Relaxed structures: amorphous Hf82Mg10Ti8 oxide

A learned potential made each cell by melting and quenching, and DFT then relaxed it at 0 K.

A cell of the glass, with its volume free (Hf28Mg3O65Ti3), relaxed in r2SCAN+rVV10:
99
Lattice="10.5852 0 0 0 10.5852 0 0 0 10.5852" pbc="T T T"
O 8.906 0.257 0.016
Hf 0.453 5.102 0.175
O 5.048 6.43 0.325
Hf 9.928 1.851 0.461
O 6.158 9.699 0.582
O 3.132 0.919 0.699
O 10.453 7.003 0.718
O 2.448 6.06 0.927
O 1.061 9.276 0.898
O 6.291 2.607 1.027
O 1.308 3.308 1.042
O 7.866 7.821 0.987
O 7.871 5.218 1.247
O 8.804 2.577 1.958
Mg 1.535 7.674 1.97
Hf 2.053 0.069 2.121
O 0.117 0.882 2.07
O 10.473 4.996 2.131
O 3.295 8.961 2.142
Hf 4.101 6.137 2.21
Hf 9.145 6.555 2.319
Hf 6.668 8.997 2.394
Hf 7.08 3.569 2.536
O 5.785 5.173 2.896
O 3.181 4.463 3.022
O 8.286 10.018 3.036
Hf 1.228 3.786 3.14
O 2.189 1.939 3.229
O 5.335 7.573 3.176
O 10.523 7.773 3.426
Hf 9.202 1.229 3.506
O 5.316 2.592 3.5
O 5.464 10.19 3.493
O 2.727 7.009 3.622
O 7.855 7.623 3.746
O 8.229 5.037 3.802
O 2.392 10.176 4.13
O 7.609 2.391 4.163
Hf 3.903 8.877 4.225
O 10.411 2.731 4.292
Ti 3.987 3.436 4.403
O 0.335 5.253 4.556
Hf 6.58 6.163 4.554
O 10.414 0.053 4.75
Hf 5.941 1.1 4.806
Hf 8.995 9.111 4.903
Hf 1.139 7.048 5.012
Hf 1.609 1.294 5.12
O 2.225 3.476 5.253
O 4.923 4.828 5.282
O 7.84 0.252 5.415
O 3.904 1.706 5.37
Hf 9.326 4.229 5.367
O 5.456 7.371 5.776
O 2.843 8.048 5.918
O 4.977 9.983 5.974
O 10.227 7.876 6.148
O 7.938 5.7 6.283
O 1.907 5.836 6.449
O 7.743 8.483 6.443
Hf 3.887 6.165 6.471
O 8.492 2.942 6.699
O 2.213 0.143 6.763
O 5.97 1.707 6.797
O 0.615 2.214 6.761
O 10.235 4.741 7.223
Hf 7.908 1.091 7.342
Hf 1.648 3.955 7.256
Hf 4.124 0.926 7.368
Hf 5.765 8.666 7.417
Hf 8.841 7.186 7.531
O 9.688 0.271 7.709
O 3.688 4.739 7.824
Mg 2.619 8.729 7.797
Ti 0.795 0.751 8.015
O 2.728 2.303 8.098
O 4.338 7.201 8.166
Hf 8.588 4.066 8.435
O 6.9 10.195 8.379
O 4.237 9.721 8.466
O 7.012 7.662 8.81
O 1.316 9.707 8.85
O 7.7 2.286 9.054
O 6.655 4.691 9.07
O 9.506 8.468 9.073
O 8.884 5.951 9.202
O 1.814 7.197 9.231
O 4.671 1.487 9.334
O 1.741 4.456 9.32
Hf 3.448 5.844 9.588
O 0.838 1.593 9.668
Hf 5.885 2.948 9.813
Ti 0.599 8.435 9.934
O 9.747 3.681 10.035
Hf 7.847 9.387 9.969
Hf 2.681 2.547 10.155
Hf 7.037 6.241 10.336
O 4.122 3.973 10.377
Mg 4.503 10.376 10.389

A cell of the glass, with its volume free (Hf28Mg4O66Ti3), relaxed in r2SCAN+rVV10:
101
Lattice="10.5455 0 0 0 10.5455 0 0 0 10.5455" pbc="T T T"
O 1.1 6.023 0.227
O 8.452 8.713 0.231
O 2.678 8.378 0.271
O 5.54 9.169 0.532
Hf 8.988 0.27 0.624
O 1.164 3.282 0.707
O 9.217 3.812 0.681
O 0.208 9.739 0.718
Hf 10.293 7.632 0.834
O 6.4 6.735 0.872
O 7.722 1.948 1.031
Hf 4.314 7.594 1.055
Mg 3.108 2.088 1.242
Hf 2.488 4.905 1.399
O 4.911 1.117 1.674
O 6.296 3.941 1.723
Hf 7.953 5.192 1.706
Hf 7.207 8.382 1.84
Ti 10.401 3.103 2.037
O 10.063 1.292 2.117
O 2.231 0.641 2.249
O 8.768 7.087 2.226
O 7.726 10.323 2.321
O 3.926 6.045 2.365
O 0.869 7.605 2.476
O 3.463 3.493 2.628
Hf 6.709 1.775 2.729
O 0.947 4.813 2.736
O 4.325 8.565 2.867
O 9.031 4.072 3.158
Hf 3.866 10.505 3.184
Hf 5.181 4.633 3.266
O 6.804 5.832 3.512
Hf 0.721 0.554 3.733
O 0.831 2.586 3.76
O 7.008 8.362 3.848
O 5.705 0.395 4.001
O 9.956 9.559 3.966
O 6.228 3.125 4.146
O 8.153 1.485 4.354
Mg 2.748 3.051 4.429
Hf 0.745 7.823 4.393
O 2.032 9.562 4.386
Hf 0.03 4.395 4.548
Hf 8.006 9.973 4.49
O 3.391 1.24 4.697
Mg 4.103 7.809 4.667
O 2.442 6.765 4.96
O 4.204 4.651 5.073
O 10.059 6.248 5.163
Hf 7.412 6.795 5.234
O 1.711 4.191 5.72
Hf 7.548 2.961 5.752
O 0.59 0.834 5.868
O 5.61 7.262 5.933
O 8.587 8.41 5.898
Hf 4.99 0.808 6.027
O 4.036 9.355 6.003
O 9.705 3.293 6.061
O 7.667 4.969 6.062
O 6.791 10.317 6.096
Ti 3.011 5.369 6.181
O 0.802 8.491 6.504
O 5.854 2.427 6.614
Hf 2.123 10.145 6.58
Mg 9.493 5.142 7.101
O 3.323 1.236 7.169
Ti 9.802 8.308 7.431
O 3.339 6.732 7.457
O 8.101 1.784 7.564
Hf 10.203 1.764 7.623
Hf 4.884 8.201 7.623
O 3.76 4.106 7.887
O 8.825 6.78 7.918
O 9.41 10.03 7.862
Hf 7.425 10.322 7.949
O 0.787 5.67 8.205
O 5.266 10.349 8.232
O 1.215 0.49 8.325
O 6.886 8.425 8.313
O 2.857 8.971 8.364
O 1.041 3.06 8.483
O 9.156 3.852 8.547
Hf 2.875 2.434 8.658
O 5.506 6.486 8.737
Hf 2.073 6.976 9.036
O 0.431 8.217 9.247
Hf 4.939 4.601 9.444
Hf 7.432 6.786 9.413
O 5.633 2.472 9.53
O 9.612 1.533 9.704
Hf 7.775 2.738 9.656
O 6.999 4.698 9.707
O 7.286 0.443 9.833
Hf 0.064 4.458 9.766
Hf 1.705 9.927 9.93
O 3.19 0.889 10.109
Hf 5.281 0.509 10.197
O 3.604 6.04 10.336
O 3.451 3.57 10.473
O 9.087 6.102 10.5

A cell of the glass, with its volume free (Hf29Mg4O66Ti2), relaxed in r2SCAN+rVV10:
101
Lattice="10.492 0 0 0 10.492 0 0 0 10.492" pbc="T T T"
O 1.626 1.301 0.046
O 4.274 3.121 0.234
O 1.766 3.997 0.491
O 3.088 6.292 0.536
O 9.083 10.239 0.626
O 5.523 7.921 0.743
O 9.385 2.312 1.048
O 6.387 10.442 1.038
O 1.855 9.365 1.06
Hf 6.941 6.533 1.303
Hf 9.809 4.214 1.443
Hf 4.952 1.439 1.455
O 6.571 2.605 1.455
O 8.614 7.935 1.517
Mg 0.47 8.016 1.645
Hf 8.002 1.055 1.72
Hf 3.492 4.483 1.655
O 0.379 5.97 1.72
Hf 3.555 8.212 1.672
Mg 2.197 0.702 1.778
O 8.041 4.895 1.894
O 5.253 5.327 2.24
O 3.923 10.27 2.317
O 3.413 2.461 2.562
O 2.174 7.405 2.833
Mg 6.618 3.927 2.93
O 1.114 1.187 3.197
O 0.126 3.75 3.297
O 2.561 4.715 3.388
O 7.039 7.07 3.359
O 4.669 8.062 3.378
O 8.682 0.218 3.465
O 5.924 1.153 3.506
Hf 8.387 8.591 3.52
O 10.429 8.628 3.46
Hf 1.054 6.011 3.69
O 8.025 2.854 3.938
Hf 1.889 2.849 4.195
Hf 4.739 9.969 4.206
O 9.588 6.05 4.454
Hf 0.873 10.141 4.472
Hf 5.48 6.577 4.635
O 5.865 4.506 4.726
O 2.72 9.52 4.731
O 6.737 9.652 4.756
Hf 7.481 1.144 4.933
Hf 9.328 4.042 4.938
O 0.881 4.41 5.437
O 8.654 8.292 5.461
O 1.251 1.477 5.591
O 1.284 6.994 5.65
O 4.355 1.069 5.661
O 3.694 6.19 5.672
O 3.163 3.518 5.84
O 4.931 8.515 5.838
Hf 5.117 3.396 6.185
O 6.704 6.78 6.233
Hf 2.992 8.112 6.245
O 9.491 2.606 6.321
Hf 9.822 6.953 6.334
O 0.376 9.659 6.333
O 8.244 0.109 6.59
O 6.709 2.166 6.622
O 8.73 5.157 6.721
Hf 6.977 8.784 6.748
Hf 2.237 5.16 6.798
Hf 0.255 0.981 7.264
Ti 4.037 0.682 7.377
O 5.495 4.744 7.636
O 3.174 9.511 7.662
O 5.674 10.347 7.759
O 0.449 5.678 7.874
O 8.618 7.663 7.857
O 2.715 6.984 7.959
Ti 7.52 1.007 8.131
O 2.243 1.061 8.13
O 4.368 2.472 8.13
Hf 9.584 3.87 8.128
O 0.957 3.079 8.179
Hf 7.172 6.051 8.193
O 5.794 7.713 8.455
O 9.196 1.754 8.643
O 2.923 4.772 8.796
O 7.691 4.128 8.87
O 7.572 9.697 8.972
O 0.202 10.075 8.961
Hf 4.224 6.645 9.305
Hf 2.56 2.731 9.385
Hf 5.81 3.504 9.359
O 6.565 1.657 9.513
Hf 2.156 9.917 9.545
Hf 5.611 9.536 9.841
Hf 1.194 5.774 9.892
O 3.659 8.518 9.938
Hf 9.054 8.524 9.923
O 9.986 4.686 9.982
O 7.891 6.808 9.985
O 4.109 0.47 10.143
O 5.754 5.454 10.059
O 0.394 7.632 10.1
Mg 10.184 1.082 10.269

A cell of the glass, with its volume free (Hf28Mg3O65Ti3), relaxed in r2SCAN+rVV10:
99
Lattice="10.6994 0 0 0 10.6994 0 0 0 10.6994" pbc="T T T"
Hf 8.696 4.576 0.132
Hf 3.054 10.153 0.09
Hf 6.453 8.61 0.169
O 7.423 2.736 0.427
O 10.064 0.512 0.594
O 4.404 0.941 0.601
Hf 9.697 9.211 0.752
O 0.61 8.044 0.916
Hf 0.835 2.009 0.989
O 8.233 7.891 1.156
O 7.118 5.083 1.413
O 3.576 5.458 1.392
O 5.076 3.09 1.506
O 3.214 8.684 1.464
O 2.18 0.549 1.627
O 9.803 4.779 1.754
Hf 2.108 6.853 1.796
Hf 5.338 6.107 1.954
O 5.977 8.157 2.232
Hf 3.868 1.719 2.393
O 2.164 2.897 2.523
Hf 6.837 3.323 2.581
O 9.482 9.593 2.73
O 10.433 2.05 2.796
O 4.904 0.028 2.938
O 7.528 1.346 2.914
Hf 8 8.112 3.209
O 1.267 5.805 3.288
O 3.831 6.954 3.273
Hf 4.134 8.92 3.418
O 5.617 4.818 3.468
Hf 9.997 5.124 3.629
Hf 9.264 0.614 3.755
O 9.373 6.913 3.842
O 5.321 2.344 3.945
O 8.039 4.258 4.043
Hf 1.274 2.433 4.26
Mg 3.053 5.583 4.35
O 2.422 9.38 4.296
Hf 6.21 0.44 4.459
O 7.692 9.673 4.464
O 6.804 7.081 4.594
O 0.369 0.618 4.816
O 2.952 1.392 4.848
O 5.267 9.351 5.047
O 10.509 3.595 5.094
O 2.432 3.904 5.221
Hf 6.577 5.134 5.269
O 8.154 1.251 5.376
Ti 1.892 10.46 5.614
O 4.563 4.98 5.731
Hf 4.356 2.919 5.751
O 2.627 6.754 5.914
Hf 6.654 8.296 6.245
O 5.387 1.143 6.324
O 6.434 3.398 6.394
O 9.335 5.336 6.682
O 1.045 9.156 6.746
Ti 10.079 3.748 6.908
O 3.304 10.048 6.939
O 6.701 6.293 7.046
O 8.56 8.165 6.966
Hf 7.363 1.739 7.088
Hf 2.482 5.104 7.063
O 1.232 1.083 7.257
O 6.892 10.16 7.29
Hf 2.823 8.038 7.432
O 3.491 3.338 7.541
O 4.955 8.238 7.545
O 0.968 3.87 7.817
O 8.866 2.838 7.88
O 1.205 6.653 8.036
Hf 4.983 10.411 7.958
Hf 8.61 6.529 8.125
O 9.373 0.375 8.411
O 3.626 6.079 8.422
Hf 0.523 10.208 8.385
Mg 8.286 9.427 8.513
Hf 2.211 2.205 8.61
O 4.009 1.263 8.899
Hf 5.652 6.045 8.884
O 6.711 1.414 9.026
O 7.484 5.133 9.214
O 7.205 7.794 9.176
O 2.086 8.841 9.28
O 10.059 8.696 9.366
O 4.965 4.224 9.663
O 9.808 6.034 9.74
Ti 0.669 7.136 9.709
O 1.491 0.616 9.846
O 4.92 9.588 9.898
Hf 8.66 1.379 10.073
Hf 5.413 2.399 10.274
O 2.151 3.078 10.43
Mg 3.154 4.781 10.352
O 9.959 2.918 10.472
O 7.873 10.114 10.508
O 1.689 6.021 10.673
O 5.405 6.85 10.695

A cell of the glass, with its volume free (Hf28Mg3O65Ti3), relaxed in r2SCAN+rVV10:
99
Lattice="10.6791 0 0 0 10.6791 0 0 0 10.6791" pbc="T T T"
O 10.603 7.122 0.026
O 6.143 5.159 0.068
O 1.338 10.299 0.102
O 7.855 2.553 0.226
O 4.327 0.449 0.354
Hf 10.546 9.132 0.513
O 2.149 2.24 0.594
O 0.34 4.636 0.588
Ti 7.639 6.204 0.767
O 2.956 8.055 0.849
O 6.107 8.644 0.754
O 3.647 5.632 0.866
O 6.952 0.277 0.958
O 10.225 2.288 1.146
O 5.041 2.685 1.123
Hf 8.68 1.099 1.641
O 8.713 7.814 1.768
Hf 4.934 4.505 1.907
O 8.752 5.189 1.857
Hf 10.518 6.272 1.867
Hf 3.529 1.492 1.957
Hf 1.242 3.495 1.993
O 6.459 6.373 2.348
O 0.606 8.299 2.306
Ti 6.568 8.181 2.54
O 9.967 10.308 2.479
O 3.206 3.465 2.609
O 1.583 5.687 2.627
Hf 3.086 7.006 2.553
O 3.098 10.242 2.636
O 4.926 8.469 3.191
O 1.475 1.575 3.293
O 6.316 3.787 3.298
O 8.045 1.923 3.367
Mg 8.578 3.905 3.361
Ti 9.419 8.56 3.445
O 10.624 3.731 3.547
O 4.326 5.699 3.525
Hf 1.331 10.216 3.526
O 4.748 1.239 3.618
O 7.719 8.774 3.878
O 10.008 6.844 4.067
O 2.471 8.119 4.15
Hf 4.435 10.032 4.412
Hf 6.356 2.03 4.569
Hf 5.938 5.242 4.755
O 7.971 4.989 4.934
O 10.636 9.255 4.866
O 6.36 10.591 4.919
Hf 0.847 2.648 5.072
O 2.602 10.585 5.196
Hf 1.036 7.433 5.351
O 5.876 7.003 5.564
O 10.596 1.05 5.837
O 5.367 3.607 5.766
O 0.931 5.565 5.895
O 9.957 3.511 6.098
Hf 9.462 5.517 6.179
O 7.412 1.803 6.327
O 2.343 3.133 6.282
O 4.757 1.087 6.597
O 4.811 9.24 6.616
O 9.903 7.529 6.757
O 1.695 8.628 6.824
Hf 10.452 9.719 6.976
Hf 6.579 10.633 6.956
Hf 9.244 1.999 7.218
Hf 3.139 10.476 7.215
Hf 4.119 2.966 7.372
Hf 5.875 7.458 7.446
O 8.76 0.018 7.52
O 7.826 6.067 7.607
Mg 1.546 4.879 7.691
O 1.144 0.135 7.905
O 7.205 8.842 7.923
O 5.271 5.492 7.983
O 10.335 5.21 8.187
O 3.217 1.463 8.486
O 8.355 3.277 8.455
O 3.103 4.114 8.709
O 2.222 6.507 8.71
O 5.686 2.948 8.833
Mg 1.715 8.303 8.776
Hf 6.91 4.598 8.862
Hf 9.505 6.896 8.856
O 10.454 8.765 8.923
O 6.169 0.14 9.038
O 10.662 2.285 8.954
O 3.19 9.52 8.968
O 4.887 7.638 9.292
Hf 3.817 5.825 9.538
Hf 1.594 1.227 9.618
O 8.551 5.252 10.04
O 7.934 7.548 10.043
Hf 7.401 9.508 10.029
Hf 9.618 3.479 10.238
Hf 6.001 1.667 10.427
Hf 4.205 9.156 10.608
O 9.094 10.375 10.611

A cell of the glass, with its volume free (Hf28Mg3O65Ti3), relaxed in r2SCAN+rVV10:
99
Lattice="10.6953 0 0 0 10.6953 0 0 0 10.6953" pbc="T T T"
Ti 8.778 4.755 0.102
Mg 9.012 1.479 0.266
O 9.36 9.739 0.313
Hf 8.532 7.878 0.373
Hf 5.814 5.343 0.513
O 5.388 0.647 0.715
O 2.556 2.674 0.663
O 5.592 3.26 0.699
O 9.478 3.283 0.785
O 1.635 9.484 0.946
Hf 1.456 0.865 0.977
O 1.284 5.012 1.194
Ti 0.809 6.733 1.201
O 3.804 5.176 1.432
O 7.797 5.342 1.468
O 7.349 9.009 1.724
Hf 5.411 9.533 1.663
O 10.342 0.939 1.925
O 7.967 1.324 1.937
O 9.805 7.288 1.993
Hf 6.044 2.023 2.254
O 5.835 6.464 2.25
O 1.981 7.232 2.448
Hf 8.973 10.195 2.416
Hf 2.513 3.696 2.493
O 2.483 0.484 2.733
O 4.061 8.528 2.78
Hf 9.53 2.714 2.908
O 0.821 2.932 2.979
O 4.158 2.601 3.075
O 5.493 0.236 3.191
Hf 4.037 6.511 3.194
Hf 1.985 9.226 3.201
O 10.629 9.289 3.201
O 7.022 3.229 3.507
O 9.236 4.573 3.556
Hf 7.346 5.413 3.58
O 2.664 5.114 3.919
Hf 10.053 7.573 4.246
O 8.291 10.45 4.209
Hf 3.908 0.952 4.323
O 5.4 5.298 4.336
O 8.073 7.069 4.431
O 1.45 7.942 4.823
O 9.527 2.339 4.912
O 3.203 9.845 4.934
O 10.694 5.835 5.028
O 0.613 0.148 5.247
Mg 6.735 2.81 5.505
O 3.858 6.983 5.489
O 2.695 1.94 5.636
Hf 9.337 0.361 5.748
Hf 9.611 4.247 5.715
O 7.601 4.71 5.694
Hf 1.859 5.496 5.744
O 5.148 1.651 5.758
O 9.625 8.614 5.872
Hf 5.238 5.537 6.267
Hf 2.697 8.467 6.353
O 7.698 1.463 6.51
O 0.797 3.925 6.507
Ti 1.578 0.786 6.622
O 3.471 4.613 6.65
Hf 8.157 7.975 7.105
Hf 3.99 2.703 7.196
O 5.806 3.807 7.151
O 1.524 6.881 7.201
O 9.274 6.255 7.44
O 8.578 10.035 7.403
O 10.532 1.01 7.494
O 6.455 6.643 7.479
O 2.343 10.108 7.553
O 9.248 3.588 7.748
Mg 7.587 4.703 7.815
Hf 6.819 0.495 7.946
O 6.361 9.178 7.909
O 2.133 2.117 8.007
O 3.612 8.1 8.216
Hf 0.342 2.939 8.392
O 5.055 1.375 8.509
Hf 0.13 6.844 8.652
Hf 5.389 7.78 9.047
O 8.928 8.202 9.007
O 0.62 8.869 8.976
Hf 9.808 10.289 9.022
O 0.971 4.755 9.134
O 3.779 3.608 9.219
O 8.053 0.797 9.436
Hf 2.552 9.169 9.731
O 7.333 4.598 9.757
O 4.525 6.013 9.765
O 0.088 1.291 9.99
O 2.861 0.418 10.152
Hf 2.725 5.016 10.229
Hf 4.245 1.928 10.279
O 1.832 7.003 10.251
O 9.851 6.284 10.439
O 6.77 7.176 10.439
O 4.508 8.864 10.584
